Relaxed point defects in CdZn3Se4 (P-43m)

Each is one defect in a periodic cell, named by the atoms that it adds and removes. Nearby atoms may have rearranged, and its site needn't be the most stable one. Unless it was free, the lattice is the bulk crystal's, which may come from another functional.

Zn in place of one Se atom (Cd6Se23Zn19, charge -3, atomic moments summing to 0.5 μB), loosely relaxed in r2SCAN:
48
Lattice="-5.782 -5.782 5.782 -5.782 5.782 5.782 -5.782 0 -11.5641" pbc="T T T"
Se -7.387 1.505 -7.362
Cd -5.656 0.16 -5.946
Zn -8.747 2.853 -5.887
Zn -8.685 -2.878 -5.682
Cd -11.225 -5.378 -5.038
Se -7.117 -1.284 -4.323
Se -10.069 1.496 -4.285
Zn -9.447 -3.978 -3.798
Zn -11.66 -3.177 -3.338
Zn -5.835 -2.788 -2.872
Zn -8.66 -0.017 -2.899
Zn -11.657 2.804 -2.91
Zn -5.713 2.785 -2.933
Zn -2.775 0.035 -2.847
Se -7.402 -4.205 -1.648
Se -10.085 -1.477 -1.559
Se -4.233 -1.483 -1.509
Se -13.128 1.49 -1.524
Se -7.273 1.504 -1.49
Se -10.102 4.084 -1.46
Zn -8.627 -2.78 -0.082
Cd -11.583 0.005 -0.023
Cd -5.756 0 0.021
Zn -8.689 2.828 0.054
Se -12.967 -1.726 1.408
Se -9.896 -4.259 1.479
Se -7.283 -1.482 1.548
Se -4.264 1.541 1.504
Se -7.273 4.26 1.489
Se -10.098 1.508 1.575
Zn -14.911 -0.517 2.337
Zn -2.902 -0.065 2.85
Zn -8.695 0.002 2.916
Zn -5.738 2.939 2.924
Zn -5.821 -2.931 2.954
Se -4.28 -1.507 4.247
Se -10.093 -1.522 4.259
Se -7.299 1.517 4.268
Se -7.185 -4.351 4.409
Se -4.418 4.363 4.385
Zn -8.651 -2.89 5.729
Cd -11.681 0.097 5.668
Cd -5.795 -0.04 5.791
Zn -8.687 2.88 5.805
Se -7.298 4.249 7.247
Se -7.425 -1.436 7.276
Se -10.127 1.507 7.277
Zn -8.794 -0.018 8.737
